Relaxed structures: In0.625Al0.375P/ZnSe0.25Te0.75 on In0.4375Ga0.5625As(110)

Each layer is strained to the substrate's lattice, and an alloy is one quasirandom cell.

Bulk In0.625Al0.375P, strained in its (110) plane (In0.625Al0.375P), relaxed in r2SCAN+rVV10:
{"group": "Pm", "cell": {"a": 7.986, "b": 8.26, "c": 11.682, "beta": 90.0}, "sites": [["Al", "1a", 0.6295, 0, 0.5048], ["Al", "1b", 0.1204, 0.5, 0.5029], ["Al", "1b", 0.6289, 0.5, 0.9946], ["Al", "1b", 0.629, 0.5, 0.5037], ["Al", "2c", 0.8706, 0.2537, 0.7454], ["In", "1a", 0.1195, 0, 0.503], ["In", "1a", 0.1213, 0, 0.9938], ["In", "1a", 0.6287, 0, 0.9941], ["In", "1b", 0.1214, 0.5, 0.9933], ["In", "2c", 0.3795, 0.2544, 0.7437], ["In", "2c", 0.3799, 0.2543, 0.2532], ["In", "2c", 0.8706, 0.2544, 0.2535], ["P", "1a", 0.375, 0, 0.1264], ["P", "1a", 0.388, 0, 0.6206], ["P", "1a", 0.8608, 0, 0.6357], ["P", "1a", 0.8751, 0, 0.1304], ["P", "1b", 0.3747, 0.5, 0.6109], ["P", "1b", 0.3885, 0.5, 0.1163], ["P", "1b", 0.8614, 0.5, 0.1203], ["P", "1b", 0.8744, 0.5, 0.6263], ["P", "2c", 0.1131, 0.2499, 0.8637], ["P", "2c", 0.1238, 0.2639, 0.3842], ["P", "2c", 0.6268, 0.25, 0.394], ["P", "2c", 0.6373, 0.2637, 0.8737]]}

Bulk ZnSe0.25Te0.75, strained in its (110) plane (4 Se, 12 Te and 16 Zn atoms), relaxed in r2SCAN+rVV10:
32
Lattice="8.2604 0 0 0 11.682 0 0 0 8.607" pbc="T T T"
Se 2.053 4.344 1.093
Te 6.206 4.328 1.101
Zn 0.094 5.801 1.071
Zn 4.034 5.79 1.078
Se 2.041 10.217 1.095
Te 6.211 10.233 1.094
Zn 4.027 11.622 1.067
Zn 0.096 0.019 1.177
Zn 1.982 2.939 3.127
Se 0.058 1.415 3.214
Te 4.085 1.413 3.205
Zn 6.291 2.798 3.231
Te 0.049 7.311 3.202
Te 4.077 7.307 3.207
Zn 6.19 8.77 3.227
Zn 2.064 8.946 3.238
Zn 0.11 0.05 5.288
Te 2.053 4.317 5.362
Te 6.212 4.329 5.362
Zn 0.021 5.89 5.368
Zn 4.113 5.866 5.366
Se 2.037 10.221 5.371
Te 6.21 10.245 5.369
Zn 4.008 11.649 5.369
Te 4.085 1.416 7.539
Zn 6.212 2.891 7.539
Te 0.05 7.302 7.544
Te 4.085 7.314 7.543
Zn 6.214 8.791 7.543
Zn 2.048 8.956 7.538
Te 0.054 1.398 7.551
Zn 2.058 3.023 7.635

A superlattice of the two layers (12 Al, 20 In, 32 P, 8 Se, 24 Te and 32 Zn atoms), relaxed in r2SCAN:
128
Lattice="8.2604 0 0 0 11.682 0 0 0 33.1865" pbc="T T T"
P 6.084 4.386 0.944
P 2.071 10.138 0.942
P 2.178 4.391 0.966
P 6.194 10.14 1.001
In 0.002 5.712 1.125
Al 4.129 5.724 1.119
In 0.005 11.575 1.107
In 4.129 11.575 1.176
P 4.134 7.105 3.049
In 2.105 8.662 3.02
P 0.002 1.488 3.068
In 2.103 2.944 3.066
In 6.163 2.95 3.056
In 6.162 8.664 3.059
P 4.134 1.38 3.227
P 0.003 7.229 3.153
P 2.068 4.59 5.046
P 6.201 4.591 5.04
Al 0.006 5.885 5.088
Al 4.133 5.868 5.084
P 2.183 10.168 5.113
P 6.085 10.175 5.134
In 0.006 11.581 5.072
Al 4.132 11.587 5.099
P 4.133 1.381 6.944
P 0.005 7.41 6.931
P 0.006 1.495 7.041
In 2.103 2.937 6.989
In 6.165 2.934 6.981
P 4.134 7.301 7.033
Al 2.099 8.69 6.995
Al 6.171 8.688 6.999
P 2.068 10.067 8.939
P 6.204 10.074 8.928
P 2.184 4.462 9.017
P 6.086 4.465 9.005
Al 4.134 5.849 8.983
In 0.006 5.851 8.989
In 0.007 11.593 9.023
In 4.134 11.582 9.017
P 4.138 7.107 11.006
In 6.165 8.663 11.041
P 4.139 1.342 11.139
P 0.001 1.459 11.056
In 2.106 2.932 11.065
In 6.164 2.948 11.058
P 0 7.215 11.135
In 2.104 8.651 11.062
P 2.071 4.582 13.045
Al 4.13 5.866 13.04
P 6.199 4.571 13.058
Al 0.01 5.872 13.073
P 2.178 10.195 13.111
P 6.09 10.19 13.093
In 0.009 11.592 13.092
Al 4.128 11.602 13.059
P 4.103 1.353 14.934
In 6.183 2.811 14.907
In 2.08 2.891 14.932
P 4.108 7.337 14.938
P 0.029 7.382 14.925
Al 6.182 8.61 14.873
Al 2.085 8.693 14.949
P 0.031 1.434 15.114
Zn 4.031 0.001 16.819
Zn 0.09 6.003 16.828
Zn 4.039 5.963 16.852
Zn 0.095 0.078 16.992
Se 2.052 10.172 16.982
Te 6.208 10.202 16.991
Se 2.048 4.465 17.085
Te 6.21 4.467 17.156
Se 0.057 1.4 19.115
Te 4.076 1.393 19.057
Zn 1.978 2.953 19.056
Te 0.045 7.335 19.115
Te 4.065 7.327 19.121
Zn 6.287 2.792 19.183
Zn 6.179 8.782 19.175
Zn 2.058 8.966 19.183
Zn 0.095 0.067 21.205
Zn 3.996 0.003 21.273
Te 2.053 4.321 21.295
Te 6.205 4.333 21.305
Zn 0.019 5.894 21.273
Zn 4.109 5.882 21.281
Se 2.032 10.252 21.3
Te 6.195 10.271 21.301
Te 0.051 1.414 23.474
Te 4.078 1.433 23.462
Zn 6.208 2.903 23.481
Te 0.047 7.315 23.453
Te 4.081 7.323 23.47
Zn 6.209 8.803 23.472
Zn 2.046 8.968 23.46
Zn 2.052 3.043 23.579
Se 2.046 4.367 25.64
Te 6.208 4.35 25.643
Zn 0.091 5.834 25.605
Zn 4.034 5.806 25.624
Se 2.043 10.234 25.621
Te 6.213 10.237 25.641
Zn 4.033 11.63 25.597
Zn 0.094 0.031 25.7
Se 0.055 1.426 27.734
Te 4.084 1.429 27.732
Zn 1.978 2.954 27.67
Te 0.047 7.338 27.734
Zn 6.291 2.815 27.767
Te 4.066 7.325 27.761
Zn 6.18 8.783 27.791
Zn 2.061 8.975 27.768
Zn 0.089 0.06 29.801
Te 2.051 4.329 29.903
Te 6.208 4.339 29.901
Zn 0.012 5.895 29.884
Zn 4.118 5.868 29.914
Se 2.035 10.239 29.907
Te 6.201 10.243 29.947
Zn 4.014 11.655 29.886
Te 0.013 1.524 32
Te 4.116 1.471 32.038
Te 0.013 7.375 32.026
Te 4.113 7.295 32.125
Zn 2.076 8.985 32.102
Zn 2.089 3.097 32.236
Zn 6.171 3.081 32.21
Zn 6.177 8.91 32.229
